Relaxed structures from a DFT study of an O vacancy near the interface of amorphous ZrO2 on amorphous SiO2

They can include metastable forms and reference structures, such as a clean host or a free molecule. Learned potentials proposed many of the starting structures, and made any amorphous part.

A reaction's end (H2O149Si35Zr40, charge +2), relaxed in HSE06:
226
Lattice="11 0 0 0 11 0 0 0 24.5741" pbc="T T T"
O 7.053 3.688 0.131
Zr 8.065 7.381 0.072
Si 8.016 2.369 0.209
Zr 3.281 10.77 0.26
O 0.756 8.695 0.443
O 1.227 3.286 0.578
Zr 4.357 7.608 0.92
O 7.063 1.246 0.963
O 9.338 2.812 1.078
Zr 10.651 4.684 1.139
Zr 10.801 10.308 1.238
O 1.589 0.279 1.322
O 6.271 8.02 1.254
O 8.766 5.806 1.366
O 9.039 8.721 1.41
Zr 7.294 10.088 1.502
O 3.973 0.869 1.905
O 9.112 0.159 2.021
O 3.36 9.238 1.967
Zr 2.259 2.148 2.103
O 0.643 5.948 2.339
O 4.21 3.345 2.502
O 3.469 6.688 2.508
Zr 5.702 1.948 2.685
O 5.856 10.81 2.942
O 0.286 1.678 3.043
O 7.425 3 2.983
Zr 7.887 4.976 3.018
O 0.254 9.126 2.952
Zr 9.329 1.929 3.119
O 9.835 4.192 3.227
Zr 1.738 7.705 3.265
Zr 9.405 8.329 3.448
O 7.617 9.222 3.358
O 1.764 3.647 3.473
O 5.945 5.477 3.556
Zr 3.719 10.481 3.552
Zr 3.92 5.01 3.672
O 2.621 1.092 4.008
O 8.319 6.663 4.143
O 8.279 0.643 4.431
Zr 0.401 5.089 4.355
O 10.975 7.192 4.522
O 2.746 8.817 4.586
O 5.451 1.709 4.659
O 2.239 6.042 4.671
Zr 6.722 10.206 4.874
Zr 1.178 2.096 5.045
O 10.037 2.411 5.246
O 4.72 10.22 5.249
O 3.908 3.93 5.42
O 7.578 4.456 5.423
O 9.35 9.082 5.398
Zr 6.603 6.322 5.455
O 6.215 8.278 5.476
O 0.347 0.247 5.698
O 4.573 6.337 5.687
O 1.271 3.968 5.919
O 10.173 5.371 6.027
Zr 9.289 0.446 6.158
Zr 4.206 8.408 6.232
Zr 4.503 2.201 6.335
Zr 9.919 7.379 6.347
Zr 9.012 3.728 6.517
O 2.474 1.683 6.711
Zr 2.784 5.22 6.686
O 7.401 10.694 6.754
O 8.037 6.758 7.057
Zr 0.995 10.128 7.18
O 8.457 1.908 7.271
O 2.93 9.787 7.333
O 0.484 8.119 7.396
O 4.96 0.587 7.574
O 5.97 2.869 7.644
O 3.13 7.073 7.567
O 9.99 10.419 7.858
O 5.142 8.716 8.017
O 3.442 3.756 8.057
O 1.229 5.56 8.248
Zr 6.852 0.97 8.265
O 0.102 2.968 8.293
O 8.95 4.404 8.42
O 5.668 5.758 8.471
Zr 1.919 2.265 8.621
O 1.185 0.304 8.813
Zr 7.703 6 8.94
Zr 4.026 10.455 9.004
Zr 1.791 7.372 9.11
Zr 5.194 3.868 9.294
Zr 10.828 4.615 9.386
Zr 4.904 7.438 9.504
O 3.488 1.421 9.647
O 9.63 6.521 9.621
O 6.116 10.455 9.619
O 8.477 0.988 9.762
O 3.226 8.696 9.756
Zr 10.265 10.768 9.83
O 6.99 7.573 9.98
O 0.465 8.845 10.023
O 6.042 2.14 10.186
O 7.026 4.46 10.174
O 3.396 6.172 10.158
O 1.414 3.62 10.512
Zr 8.026 2.747 10.744
O 9.098 9.289 10.831
O 0.915 6.314 10.871
O 9.808 3.742 11.046
Zr 10.324 7.641 11.044
Zr 7.075 9.462 11.012
O 10.915 1.031 11.142
O 4.096 3.793 11.085
O 4.008 10.697 11.429
O 5.218 8.415 11.458
Zr 4.237 1.776 11.579
Zr 2.594 5.108 11.658
H 7.811 6.115 11.858
H 8.375 5.665 12.046
Zr 0.269 2.695 12.079
Si 4.241 9.386 12.326
O 7.241 10.857 12.355
O 2.417 2.039 12.516
O 7.948 2.342 12.629
O 2.912 8.723 12.975
O 5.474 1.664 13.088
O 3.502 5.903 13.241
O 9.927 7.261 13.152
Si 7.001 1.175 13.26
O 0.996 4.401 13.258
O 7.417 8.238 13.345
O 5.162 9.735 13.646
O 0.345 1.868 13.909
Si 1.898 1.49 13.986
O 2.127 10.918 14.038
Si 8.5 7.311 14.099
Si 2.276 9.373 14.327
Si 6.147 8.697 14.372
O 9.674 4.147 14.521
O 7.851 5.923 14.524
O 0.799 8.739 14.464
Si 4.353 6.03 14.6
O 5.386 7.309 14.606
Si 10.814 7.533 14.639
Si 0.264 4.553 14.723
O 7.407 0.898 14.788
O 5.12 4.614 14.812
O 0.456 6.157 15.042
O 2.785 2.223 15.086
O 9.394 7.912 15.333
Si 8.448 4.701 15.447
O 6.995 9.416 15.546
O 3.121 9.153 15.667
O 7.226 3.771 15.959
O 3.502 6.258 15.971
Si 7.663 10.87 15.986
O 0.733 3.851 16.084
Si 5.604 3.869 16.176
O 4.944 2.408 16.443
O 9.227 10.938 16.416
Si 3.391 1.963 16.561
O 9.205 5.305 16.72
O 3.059 0.443 16.954
O 0.31 1.417 17.083
Si 3.336 9.875 17.111
O 6.914 0.297 17.336
Si 0.916 2.907 17.387
O 5.059 4.756 17.432
Si 4.19 6.136 17.442
O 2.522 2.842 17.608
O 4.841 9.822 17.592
Si 9.986 0.671 17.661
O 5.285 7.284 17.73
O 2.451 9.05 18.166
Si 8.967 5.704 18.26
O 9.147 1.846 18.428
O 7.632 6.535 18.377
Si 6.133 10.335 18.354
O 3.053 6.423 18.557
O 0.189 3.433 18.74
O 10.216 6.594 18.723
Si 6.45 7.476 18.831
O 6.957 9.005 18.759
O 10.307 10.569 18.799
O 8.764 4.365 19.117
Si 2.635 7.85 19.248
Si 9.705 3.084 19.325
O 5.864 0.182 19.688
O 1.232 7.664 19.953
Si 10.7 7.263 20.102
O 5.976 7.072 20.328
Si 9.84 10.21 20.311
O 3.716 8.321 20.372
O 9.871 8.606 20.465
O 8.344 10.731 20.622
Si 6.926 0.462 20.867
O 9.64 2.775 20.923
O 7.143 2.045 21.004
O 10.511 6.17 21.287
Si 4.765 7.509 21.311
O 10.869 10.934 21.338
Si 8.302 2.788 21.846
O 3.966 6.24 21.907
O 7.783 4.266 22.23
O 6.246 10.933 22.225
O 5.402 8.447 22.493
O 1.096 7.512 22.747
Si 0.431 0.356 22.78
O 1.015 1.882 22.792
Si 10.729 6.591 22.834
O 5.199 4.195 22.944
O 2.606 4.112 23.003
Si 3.886 5.133 23.098
O 1.721 10.296 23.11
Si 6.098 9.714 23.234
O 8.488 2.005 23.269
O 9.483 7.46 23.332
Si 6.693 4.598 23.387
Si 1.977 2.807 23.729
Si 1.613 8.693 23.678
O 6.795 6.138 23.777
O 10.868 5.372 23.895
O 10.438 0.059 23.99
O 7.495 9.361 23.987
O 3.18 8.653 24.085
O 3.089 1.796 24.348
O 3.931 5.947 24.491
O 5.242 10.225 24.535
